Relaxed structures: amorphous SiO2/HfO2 with an oxide layer of 50% Lu and 50% Zr

Each slab has the added oxide between SiO2 below and HfO2 above. Learned potentials melted, quenched and relaxed it. DFT then relaxed only its middle, for up to 12 steps.

A slab (Hf24Lu4O110Si24Zr4), relaxed in r2SCAN:
166
Lattice="10.5 0 0 0 10.5 0 0 0 29" pbc="T T F"
O 6.931 1.698 5.125
O 7.755 9.486 5.349
O 6.355 4.455 5.354
O 8.863 3.273 5.474
O 6.727 7.056 5.624
O 9.401 7.14 5.712
Si 7.271 3.165 5.769
Si 6.895 0.259 5.926
O 5.298 10.439 5.929
O 0.881 2.665 5.962
O 4.234 6.1 6.039
Si 8.002 7.991 6.011
Si 5.842 5.8 6.17
O 1.516 6.285 6.178
O 3.029 1.208 6.547
Si 10.006 3.238 6.611
O 3.01 3.944 6.569
Si 10.464 6.344 6.718
Si 2.876 5.554 6.763
Si 2.219 2.569 6.881
Si 4.367 0.51 7.132
O 10.113 4.796 7.057
O 7.133 3.147 7.382
O 7.339 0.576 7.485
O 8.03 8.326 7.595
O 6.109 5.636 7.757
O 9.803 2.257 7.929
O 5.075 1.674 8.035
O 10.271 7.116 8.142
O 4.183 9.731 8.094
Si 6.678 1.872 8.252
O 2.779 5.827 8.362
O 1.797 2.549 8.461
Si 8.895 7.682 8.8
Si 0.339 2.9 9.091
Si 6.259 6.3 9.217
O 5.276 7.595 9.282
O 0.682 4.456 9.424
O 7.849 6.601 9.451
Si 4.63 9.066 9.527
O 7.327 2.032 9.71
Si 2.025 5.325 9.738
O 9.234 8.728 9.938
O 5.792 5.206 10.321
O 10.048 2.419 10.384
O 3.269 9.024 10.394
O 5.757 9.867 10.423
O 3.22 4.573 10.525
O 0.887 10.011 10.613
Si 8.537 1.979 10.788
O 1.397 6.306 10.893
Si 9.886 9.66 11.056
O 8.825 0.421 11.205
Si 4.603 4.758 11.335
Si 2.29 9.814 11.416
O 2.776 0.805 11.797
O 4.862 3.32 11.999
O 8.084 2.74 12.105
Si 5.921 9.7 12.06
Si 0.737 5.695 12.274
O 0.977 4.058 12.41
O 5.091 8.35 12.432
O 9.671 6.024 12.454
O 4.521 5.846 12.557
O 7.095 6.505 12.615
O 9.913 9.116 12.555
O 7.365 9.469 12.745
O 5.326 0.509 12.775
O 2.188 8.942 12.781
Zr 3.946 1.888 12.954
Si 5.607 6.948 13.069
O 10.403 1.516 13.184
Lu 8.102 4.581 13.151
Si 0.595 2.914 13.541
O 1.504 6.423 13.512
Zr 8.723 0.462 13.572
Lu 8.665 7.75 13.579
Si 1.939 7.924 14.004
O 2.043 2.506 14.233
O 9.972 3.747 14.433
O 6.441 4.288 14.42
O 7.711 1.654 14.748
O 5.832 7.283 14.673
O 3.322 7.58 14.811
O 4.417 1.934 14.975
O 8.821 9.537 15.016
O 8.581 6.129 15.111
O 0.886 8.401 15.116
Zr 6.261 2.686 15.548
Hf 4.777 8.762 15.867
Hf 2.558 1.434 15.985
O 3.221 10.044 16.025
O 6.201 10.063 15.997
Zr 9.726 4.82 16.133
O 0.807 0.668 16.229
Lu 6.594 5.922 16.239
Lu 3.053 6.019 16.344
O 7.749 3.964 16.529
O 4.708 4.52 16.458
O 1.218 4.88 16.523
Hf 7.985 9.596 16.847
Hf 1.107 9.289 16.961
O 4.762 7.288 17.227
O 7.157 7.84 17.286
O 2.092 7.531 17.561
O 6.033 2.422 17.732
O 2.772 2.521 17.723
O 9.821 8.653 17.735
O 9.892 3.46 17.795
O 8.886 5.789 18.032
O 7.956 0.526 18.197
Hf 4.706 3.903 18.351
Hf 1.19 3.991 18.456
Hf 8.009 3.962 18.501
O 2.098 10.261 18.52
O 3.087 5.107 18.613
O 6.263 5.147 18.626
Hf 5.989 7.829 19.033
O 5.675 9.765 18.992
Hf 6.444 1.098 19.305
Hf 9.639 7.223 19.259
O 0.659 5.623 19.386
Hf 2.596 1.294 19.512
Hf 2.402 6.909 19.461
O 4.424 2.311 19.807
O 1.123 2.555 19.866
O 7.674 2.662 19.942
O 4.205 7.651 19.937
O 7.841 7.83 19.913
O 0.848 8.059 19.986
O 2.588 1.287 21.592
O 6.09 1.288 21.591
O 9.586 1.282 21.589
O 2.582 6.536 21.59
O 6.088 6.539 21.587
O 9.591 6.532 21.588
O 2.588 3.813 21.78
O 6.088 3.814 21.778
O 9.588 3.808 21.784
O 2.588 9.063 21.781
O 6.087 9.065 21.779
O 9.589 9.059 21.781
Hf 0.838 2.694 22.073
Hf 4.338 2.697 22.073
Hf 7.836 2.695 22.074
Hf 0.837 7.942 22.074
Hf 4.336 7.948 22.07
Hf 7.837 7.946 22.069
Hf 2.588 0.03 23.173
Hf 6.089 0.031 23.172
Hf 9.588 0.028 23.172
Hf 2.587 5.28 23.172
Hf 6.088 5.281 23.169
Hf 9.588 5.279 23.172
O 0.836 1.319 23.544
O 4.338 1.322 23.544
O 7.838 1.321 23.548
O 0.835 6.57 23.549
O 4.336 6.572 23.54
O 7.837 6.573 23.54
O 0.839 4.129 23.599
O 4.338 4.131 23.598
O 7.835 4.132 23.599
O 0.838 9.379 23.6
O 4.339 9.38 23.6
O 7.837 9.38 23.595

A slab (Hf24Lu4O110Si24Zr4), relaxed in r2SCAN:
166
Lattice="10.5 0 0 0 10.5 0 0 0 29" pbc="T T F"
O 0.493 5.216 5.086
O 2.573 7.153 5.274
O 10.473 7.84 5.529
O 10.097 2.412 5.69
Si 1.056 6.641 5.712
O 5.292 7.533 5.794
O 3.752 9.564 5.826
O 7.954 8.522 5.939
Si 0.107 3.94 6.078
Si 3.743 7.962 6.126
O 7.368 5.939 6.154
O 5.491 1.182 6.293
Si 6.806 7.455 6.41
O 10.063 10.273 6.416
Si 9.496 8.738 6.482
O 2.925 1.389 6.565
Si 4.159 0.345 6.718
O 8.011 1.134 6.826
Si 9.605 1.288 6.798
O 1.523 3.655 6.782
O 6.892 3.44 6.947
O 9.396 4.462 7.016
Si 6.64 1.864 7.224
Si 7.82 4.749 7.179
O 1.114 6.364 7.304
Si 2.595 2.684 7.456
O 3.295 7.754 7.691
O 3.906 3.559 7.775
O 6.683 7.696 8.021
O 9.544 8.254 8.043
O 5.128 5.672 8.243
O 10.08 1.79 8.292
O 4.412 10.347 8.255
Si 2.109 6.927 8.436
O 7.615 5.301 8.698
O 6.284 1.548 8.789
O 2.072 2.208 8.892
Si 4.027 4.717 8.896
Si 6.416 6.373 8.906
O 2.715 5.611 9.162
Si 0.525 2.466 9.392
O 1.333 7.906 9.421
Si 5.185 0.537 9.493
Si 10.207 8 9.509
O 0.14 4.018 9.573
O 9.736 6.572 10.151
O 4.558 4.277 10.427
O 6.5 6.892 10.406
O 9.93 9.345 10.371
O 5.991 9.975 10.425
O 3.99 1.066 10.508
O 0.278 1.591 10.696
Si 10.186 5.079 10.743
Si 0.06 0.078 11.25
O 1.645 10.147 11.464
O 9.037 4.358 11.625
O 1.038 5.305 11.616
Si 3.063 0.394 11.702
Si 4.788 4.583 12.023
Si 6.416 6.936 11.988
Si 5.702 9.866 12.02
O 4.936 6.249 12.243
O 4.078 9.718 12.258
O 9.475 0.336 12.387
O 6.175 8.419 12.616
O 6.446 0.503 12.838
O 2.824 1.54 12.805
O 6.112 4.015 12.805
O 7.654 6.403 12.815
O 3.586 4.211 13.056
Hf 8.221 4.37 13.462
Zr 1.37 5.088 13.53
Zr 8.178 0.586 13.88
O 9.949 5.452 13.946
Lu 4.12 7.624 14.079
Si 2.042 1.727 14.221
O 2.328 6.654 14.169
O 1.442 3.217 14.415
O 0.994 0.583 14.539
O 8.42 2.546 14.466
Lu 8.818 7.33 14.524
O 9.164 9.472 14.582
Zr 4.647 3.935 14.882
O 5.139 5.922 15.054
O 4.207 9.452 15.068
O 7.718 5.282 15.254
O 3.219 1.684 15.396
O 6.963 0.184 15.612
O 5.735 2.485 15.58
O 10.468 7.608 15.892
O 7.383 7.961 15.956
Lu 0.21 9.874 15.993
Hf 4.974 0.416 16.052
O 3.505 4.077 16.503
Hf 6.515 6.259 16.583
Lu 7.651 2.572 16.703
O 9.202 0.295 17.197
Si 0.202 6.742 17.22
Hf 2.406 2.299 17.281
O 10.231 5.241 17.386
Hf 7.455 9.603 17.429
O 4.712 6.645 17.507
O 1.835 6.893 17.522
O 1.107 0.843 17.635
O 6.554 4.422 17.557
O 5.393 9.633 17.591
O 3.983 1.394 17.931
O 6.801 1.088 18.022
Hf 3.124 5.452 17.992
O 1.845 3.873 18.412
O 7.133 7.638 18.378
O 10.19 7.751 18.422
O 8.676 3.176 18.632
Hf 10.144 0.583 19.194
O 3.329 8.934 19.193
Hf 5.318 0.747 19.317
Hf 10.332 4.278 19.296
Zr 4.976 7.764 19.281
O 8.568 9.648 19.344
Hf 7.07 4.283 19.47
Hf 1.759 7.823 19.514
O 8.654 5.607 19.667
O 3.333 6.413 19.678
Hf 8.614 7.643 19.765
O 0.367 2.359 19.923
O 6.005 2.563 19.97
O 0.782 5.992 20.009
O 6.02 5.96 19.995
O 5.951 9.473 20.034
O 0.757 9.583 19.961
O 4.618 0.74 21.593
O 9.869 0.737 21.589
O 4.619 4.244 21.595
O 9.87 4.238 21.585
O 4.618 7.74 21.596
O 9.867 7.737 21.586
O 1.898 0.737 21.793
O 7.148 0.736 21.779
O 1.9 4.235 21.789
O 7.149 4.236 21.781
O 1.899 7.738 21.791
O 7.145 7.734 21.787
Hf 0.786 2.486 22.075
Hf 6.033 2.486 22.071
Hf 0.786 5.986 22.071
Hf 6.031 5.984 22.078
Hf 0.785 9.486 22.074
Hf 6.033 9.486 22.073
Hf 3.373 0.736 23.181
Hf 8.619 0.734 23.171
Hf 3.371 4.236 23.182
Hf 8.621 4.234 23.17
Hf 3.371 7.736 23.183
Hf 8.622 7.733 23.172
O 4.668 2.49 23.547
O 9.917 2.489 23.545
O 9.917 5.984 23.542
O 9.918 9.483 23.545
O 2.226 2.487 23.606
O 7.475 2.484 23.594
O 2.225 5.987 23.602
O 4.668 5.987 23.557
O 7.476 5.982 23.6
O 2.227 9.487 23.605
O 4.67 9.489 23.552
O 7.477 9.487 23.595

A slab (Hf24Lu4O110Si24Zr4), relaxed in r2SCAN:
166
Lattice="10.5 0 0 0 10.5 0 0 0 29" pbc="T T F"
O 1.396 0.926 5.16
O 4.021 1.155 5.202
O 2.792 8.955 5.207
O 6.609 2.054 5.356
O 0.823 3.657 5.466
Si 2.76 0.124 5.62
O 9.337 1.757 5.607
O 4.731 3.863 5.73
O 4.261 6.503 5.657
Si 0.438 2.083 5.85
Si 5.057 2.26 5.888
Si 2.963 7.455 6.038
O 1.676 6.366 6.055
O 9.622 5.495 6.267
Si 7.914 2.068 6.361
Si 0.707 5.04 6.404
Si 5.08 5.308 6.455
O 6.716 5.609 6.468
Si 8.201 5.135 7.037
O 8.079 3.522 7.065
O 2.84 0.066 7.24
O 0.707 1.94 7.432
O 5.08 1.998 7.501
O 3.342 8.028 7.515
O 7.493 1.018 7.551
O 5.368 9.921 7.814
O 1.086 4.467 7.916
O 4.499 5.243 7.985
Si 3.788 9.513 8.008
Si 6.01 0.874 8.23
O 8.447 5.785 8.494
Si 0.792 3.009 8.635
O 9.86 2.854 9.389
Si 4.452 5.561 9.557
O 9.736 7.812 9.631
O 3.577 9.54 9.607
O 9.778 0.134 9.661
O 1.895 2.464 9.701
O 5.919 1.127 9.824
Si 8.745 6.519 9.885
O 4.42 7.113 9.997
O 3.137 4.902 10.23
O 5.751 4.867 10.254
Si 9.572 1.599 10.38
Si 9.852 9.211 10.464
O 7.425 7.144 10.575
Si 4.334 8.572 10.667
O 9.307 5.382 10.898
O 8.1 1.774 10.958
O 5.825 9.039 11.023
O 0.781 9.146 11.228
Si 6.55 1.52 11.268
Si 1.772 2.026 11.273
O 8.56 9.294 11.457
O 0.207 1.662 11.557
Si 7.199 8.387 11.614
O 2.523 0.656 11.699
Si 5.825 4.499 11.829
Si 2.886 4.777 11.832
O 5.829 2.867 11.93
O 3.381 8.706 11.998
O 2.372 3.255 12.134
Si 2.027 9.659 12.121
O 1.842 5.862 12.343
Si 8.833 4.873 12.379
O 4.405 4.965 12.539
O 7.174 5.052 12.511
O 6.322 0.603 12.559
O 9.246 3.415 12.805
O 7.056 8.01 13.148
O 9.481 5.913 13.445
O 1.645 9.439 13.671
Zr 1.068 6.488 14.098
Zr 5.604 1.624 14.181
O 3.824 0.515 14.537
Lu 9.365 2.358 14.572
Lu 8.134 7.106 14.618
O 2.956 7.009 14.736
O 4.146 2.991 14.828
O 10.224 7.836 14.877
Zr 3.563 8.968 14.871
O 7.137 2.758 14.994
O 1.528 4.836 15.05
O 8.856 0.313 15.327
O 0.925 1.706 15.276
O 6.233 0.227 15.432
Lu 0.268 9.791 15.429
O 6.406 5.954 15.516
Lu 3.846 4.952 15.59
Hf 2.845 1.757 15.911
O 9.362 3.867 16.029
O 4.991 8.442 16.032
Si 7.556 10.254 16.146
O 7.756 8.608 16.345
O 2.267 9.543 16.278
Hf 7.313 3.974 16.684
Hf 0.688 4.185 16.831
O 2.726 3.633 16.988
Zr 6.054 7.213 17.089
O 5.322 4.033 17.151
O 0.571 6.014 17.421
O 3.659 0.92 17.541
O 7.687 5.746 17.645
O 10.435 9.242 17.551
O 7.589 0.204 17.733
O 0.999 1.083 18.037
O 4.316 6.316 17.965
O 7.867 2.909 18.246
Hf 1.879 9.666 18.262
Hf 8.766 9.081 18.588
O 0.573 3.823 18.839
Hf 4.37 4.083 18.901
O 6.915 7.936 18.861
O 3.878 9.109 18.883
O 1.752 7.805 19.254
Hf 4.204 0.838 19.441
Hf 7.386 1.422 19.442
O 5.528 2.454 19.373
Hf 0.543 6.032 19.387
O 9.432 7.449 19.464
Hf 1.131 2.096 19.648
O 3 2.67 19.596
Hf 7.713 6.176 19.574
Hf 3.652 7.279 19.607
O 9.065 0.078 19.919
O 2.568 5.427 19.937
O 5.969 0.043 20.042
O 5.796 5.268 19.976
O 2.272 0.198 20.062
O 9.317 5.087 20.102
O 0.603 1.306 21.655
O 4.113 1.306 21.657
O 7.603 1.307 21.658
O 0.608 6.557 21.655
O 4.111 6.555 21.656
O 7.605 6.557 21.656
O 0.608 4.026 21.844
O 4.11 4.025 21.846
O 7.612 4.026 21.848
O 0.604 9.277 21.858
O 4.107 9.277 21.855
O 7.602 9.275 21.857
Hf 2.359 5.14 22.133
Hf 5.86 5.143 22.133
Hf 9.359 5.141 22.134
Hf 2.355 10.388 22.139
Hf 5.855 10.393 22.145
Hf 9.352 10.389 22.142
Hf 0.606 2.553 23.238
Hf 4.107 2.554 23.24
Hf 7.607 2.555 23.242
Hf 0.604 7.8 23.245
Hf 4.106 7.801 23.244
Hf 7.602 7.801 23.246
O 2.356 1.254 23.611
O 5.856 1.258 23.621
O 9.353 1.255 23.614
O 2.355 6.501 23.611
O 5.856 6.503 23.615
O 9.356 6.503 23.613
O 2.356 3.696 23.658
O 5.858 3.701 23.659
O 9.36 3.699 23.664
O 2.355 8.944 23.667
O 5.853 8.948 23.674
O 9.351 8.945 23.669

A slab (Hf24Lu4O110Si24Zr4), relaxed in r2SCAN:
166
Lattice="10.5 0 0 0 10.5 0 0 0 29" pbc="T T F"
O 1.267 0.123 5.253
O 6.557 0.323 5.447
O 2.345 2.781 5.425
O 0.49 7.967 5.357
O 9.202 10.196 5.494
O 3.813 0.568 5.565
O 9.549 5.747 5.746
Si 0.176 9.542 5.825
Si 2.338 1.19 5.882
O 1.743 5.409 5.91
O 5.148 8.707 5.854
O 7.135 4.186 6.071
O 4.388 4.452 6.138
Si 0.481 6.482 6.143
Si 5.132 10.328 6.11
O 7.004 6.656 6.167
Si 2.765 4.144 6.28
Si 8.097 5.47 6.447
Si 7.849 10.387 6.378
Si 6.256 7.944 6.785
Si 5.749 4.013 6.961
O 7.51 8.94 7.049
O 0.181 9.492 7.439
O 1.971 1.234 7.466
O 5.652 2.505 7.515
O 7.8 0.941 7.64
O 5.297 0.058 7.736
O 0.517 6.892 7.717
O 2.685 3.723 7.85
O 8.501 5.274 8.022
O 5.387 7.601 8.116
Si 6.307 1.23 8.287
O 5.978 4.854 8.352
Si 0.326 8.301 8.507
Si 2.272 2.344 8.596
Si 7.36 5.098 9.146
O 9.435 8.381 9.362
O 0.951 2.54 9.549
Si 5.982 7.654 9.636
O 1.494 8.296 9.626
O 3.447 1.983 9.653
O 6.322 1.379 9.872
O 6.927 8.942 9.948
O 6.968 6.396 10.021
O 7.888 3.911 10.063
Si 8.487 9.073 10.45
O 8.584 0.201 10.554
O 4.8 7.688 10.675
Si 7.283 0.973 11.104
O 2.634 6.236 11.093
Si 1.8 7.589 11.101
Si 3.613 2.37 11.245
Si 0.758 2.557 11.175
O 4.7 3.504 11.529
O 10.036 3.543 11.572
Si 8.434 3.734 11.572
O 0.572 1.079 11.8
O 2.189 3.079 11.832
Lu 4.468 5.719 11.839
O 0.4 7.292 11.88
O 2.545 8.813 11.928
O 7.757 2.277 11.972
O 8.668 8.532 11.951
O 3.559 0.933 12.059
Lu 4.697 9.366 12.089
O 6.407 0.29 12.276
O 7.836 4.865 12.505
Si 9.847 7.932 12.935
Zr 1.725 10.456 12.962
O 5.311 7.479 13.224
O 0.158 9.165 13.701
O 3.794 5.088 13.756
Zr 6.695 1.746 13.948
O 9.139 6.876 13.92
O 4.175 9.528 14.165
Lu 2.974 3.12 14.369
O 4.995 2.303 14.465
O 8.17 3.13 14.454
Hf 7.979 5.334 14.466
Si 4.945 8.206 14.642
O 1.79 0.746 14.703
O 0.963 3.485 14.727
O 7.306 0.27 15.079
O 6.114 5.447 15.064
Si 4.495 5.55 15.152
Hf 9.888 3.001 15.623
O 4.105 7.11 15.564
O 6.186 8.509 15.654
Lu 0.486 9.788 15.924
Si 7.39 9.503 16.047
O 9.011 4.802 16.11
O 9.625 1.086 16.178
O 3.779 4.509 16.157
O 8.76 8.639 16.174
O 1.746 8.219 16.375
O 7.279 10.06 17.64
O 10.145 3.046 17.736
Hf 3.118 8.042 17.698
O 2.023 10.278 17.819
O 4.817 2.679 17.909
O 10.02 6.441 17.946
O 2.331 2.861 18.005
O 7.639 2.889 17.953
O 2.231 6.143 17.971
O 7.513 6.343 17.952
O 9.92 9.81 18.048
Zr 8.936 1.223 18.115
Hf 3.56 4.566 18.218
Hf 8.835 4.706 18.191
Hf 8.849 8.008 18.223
O 4.658 6.689 18.313
O 4.554 9.627 18.262
Zr 3.555 1.101 18.387
Hf 6.192 2.827 19.388
Hf 6.197 6.249 19.434
Hf 6.174 9.995 19.426
Hf 0.94 2.954 19.45
Hf 0.906 6.378 19.451
Hf 0.878 9.891 19.47
O 10.292 1.238 19.619
O 5.056 4.535 19.606
O 10.258 4.635 19.693
O 2.271 8.191 19.686
O 7.55 1.03 19.825
O 5.024 1.115 19.841
O 10.197 8.111 19.796
O 7.263 8.185 19.779
O 7.543 4.614 19.892
O 2.294 1.121 19.982
O 2.302 4.589 19.953
O 1.131 2.873 21.57
O 6.377 2.879 21.575
O 1.123 6.377 21.574
O 6.375 6.373 21.56
O 1.124 9.868 21.576
O 6.378 9.869 21.569
O 3.655 2.871 21.769
O 8.904 2.876 21.763
O 3.649 6.373 21.762
O 8.902 6.376 21.773
O 3.652 9.871 21.763
O 8.903 9.877 21.776
Hf 2.54 1.121 22.055
Hf 7.791 1.125 22.059
Hf 2.539 4.622 22.053
Hf 7.788 4.626 22.054
Hf 2.534 8.123 22.057
Hf 7.79 8.124 22.054
Hf 5.125 6.372 23.145
Hf 5.123 2.873 23.158
Hf 10.375 2.875 23.152
Hf 10.373 6.374 23.161
Hf 5.124 9.87 23.151
Hf 10.375 9.874 23.163
O 1.168 1.124 23.525
O 6.417 1.122 23.526
O 1.168 4.626 23.525
O 6.418 4.629 23.526
O 1.167 8.125 23.535
O 6.416 8.119 23.521
O 3.977 1.121 23.582
O 9.228 1.131 23.587
O 3.977 4.624 23.579
O 9.226 4.623 23.582
O 3.977 8.122 23.578
O 9.225 8.125 23.587

A slab (Hf24Lu4O110Si24Zr4), relaxed in r2SCAN:
166
Lattice="10.5 0 0 0 10.5 0 0 0 29" pbc="T T F"
O 7.506 3.908 5.012
O 5.923 6.235 5.202
O 10.264 2.8 5.289
Si 8.931 3.667 5.798
O 4.933 3.802 5.845
Si 6.281 4.722 5.773
O 3.517 6.931 5.831
O 5.306 8.948 5.844
O 1.143 0.468 5.919
O 2.437 2.69 5.926
O 4.754 1.205 6.137
O 9.44 5.187 6.108
Si 5.055 7.336 6.067
Si 0.943 2.064 6.205
O 1.452 8.335 6.326
Si 3.985 2.627 6.474
O 1.377 5.684 6.65
Si 2.263 7.018 6.834
Si 4.836 10.209 6.802
Si 1.723 9.815 6.904
O 8.547 2.899 7.181
O 3.308 9.922 7.229
O 6.855 5.044 7.262
Si 10.419 5.594 7.329
O 5.298 7.05 7.654
O 0.447 2.175 7.774
O 3.798 2.827 8.079
O 10.167 6.987 8.106
O 5.816 10.239 8.108
Si 6.586 6.3 8.247
O 7.691 7.498 8.312
O 1.031 9.946 8.326
Si 9.658 3 8.359
O 2.628 7.058 8.414
O 10.247 4.505 8.511
Si 9.095 7.655 9.085
O 9.537 9.105 9.543
Si 3.697 3.106 9.633
O 3.785 4.777 9.578
Si 5.262 0.234 9.674
O 9.123 2.355 9.699
O 6.731 5.643 9.746
Si 2.88 6.14 9.789
Si 0.511 9.74 9.811
O 4.802 1.828 10.072
O 4.043 9.788 10.194
O 2.321 2.638 10.358
O 1.477 5.71 10.489
O 8.999 6.853 10.5
O 1.587 8.83 10.608
O 6.528 10.476 10.644
O 0.197 0.501 10.768
O 3.655 7.209 10.755
Si 7.894 5.733 10.86
Si 8.55 2.917 11.089
O 6.99 2.998 11.072
O 9.008 4.511 11.128
Si 3.157 8.726 11.078
Si 2.482 2.806 11.999
O 3.814 3.73 12.059
Si 6.97 10.036 12.143
Si 9.88 0.561 12.171
Zr 0.49 5.369 12.176
O 8.581 10.107 12.18
O 9.266 2.103 12.318
O 7.295 6.075 12.296
Lu 5.515 2.661 12.438
O 1.175 3.581 12.582
O 2.817 1.418 12.748
O 6.402 8.685 12.702
O 3.19 9.004 12.683
O 6.346 0.744 13.152
O 1.596 6.497 13.224
O 0.35 0.154 13.361
O 6.955 3.879 13.683
Si 7.708 5.327 13.669
O 9.295 5.038 13.83
Hf 2.225 10.306 13.896
Lu 6.407 8.22 14.724
Si 6.286 1.076 14.809
O 5.323 2.386 14.825
O 6.86 6.073 14.845
Zr 2.823 6.929 14.752
O 4.034 5.347 14.984
O 7.82 1.361 15.22
Lu 9.182 3.089 15.174
O 1.749 8.787 15.319
Hf 5.705 4.333 15.439
O 4.353 8.161 15.373
O 8.226 8.896 15.396
O 3.011 0.646 15.508
O 5.745 10.298 15.579
O 10.395 1.183 15.813
O 0.486 3.637 16.214
O 1.394 6.446 16.173
Hf 8.947 10.414 16.325
O 7.562 3.879 16.394
Lu 1.661 1.788 16.7
Zr 4.207 9.711 16.934
Hf 1.316 8.301 17.285
O 5.262 4.637 17.371
Hf 0.658 5.154 17.454
O 10.095 9.295 17.655
O 3.287 7.706 17.843
O 2.225 10.084 17.843
O 4.414 0.939 18.033
O 8.396 0.598 18.104
O 2.508 4.604 18.051
O 9.184 5.164 18.059
O 5.773 9.11 18.139
Zr 7.15 4.489 18.383
Hf 4.129 5.948 18.403
O 0.513 6.964 18.6
O 1.574 2.133 18.83
O 5.969 6.527 18.93
O 6.666 2.78 19.14
Hf 9.23 9.942 19.424
O 8.366 8.002 19.562
Hf 2.517 0.516 19.663
Hf 5.582 1.25 19.653
Hf 9.476 6.226 19.791
Hf 6.312 8.336 19.789
Hf 2.399 3.687 19.881
O 3.836 2.229 20.151
O 0.614 4.782 20.166
O 3.904 5.04 20.163
O 7.846 5.12 20.219
O 0.63 10.24 20.186
O 7.272 10.208 20.25
O 4.237 10.036 20.274
O 2.352 1.099 21.885
O 5.852 1.103 21.885
O 9.353 1.098 21.887
O 2.35 6.347 21.869
O 9.354 6.347 21.872
O 5.848 6.351 21.869
O 2.351 3.817 22.07
O 5.853 3.822 22.072
O 9.355 3.817 22.068
O 2.351 9.072 22.077
O 5.853 9.075 22.08
O 9.351 9.072 22.076
Hf 7.605 4.933 22.349
Hf 0.604 4.934 22.351
Hf 4.101 4.933 22.351
Hf 0.602 10.186 22.368
Hf 4.102 10.186 22.367
Hf 7.603 10.187 22.37
Hf 2.352 2.349 23.468
Hf 5.853 2.351 23.467
Hf 9.354 2.351 23.467
Hf 2.35 7.593 23.458
Hf 5.851 7.593 23.458
Hf 9.351 7.595 23.46
O 0.605 1.052 23.844
O 4.103 1.052 23.843
O 7.603 1.054 23.844
O 0.605 6.297 23.828
O 4.1 6.296 23.826
O 7.6 6.299 23.822
O 0.602 3.496 23.886
O 4.101 3.494 23.884
O 7.605 3.496 23.882
O 0.6 8.739 23.89
O 4.1 8.738 23.888
O 7.602 8.739 23.891
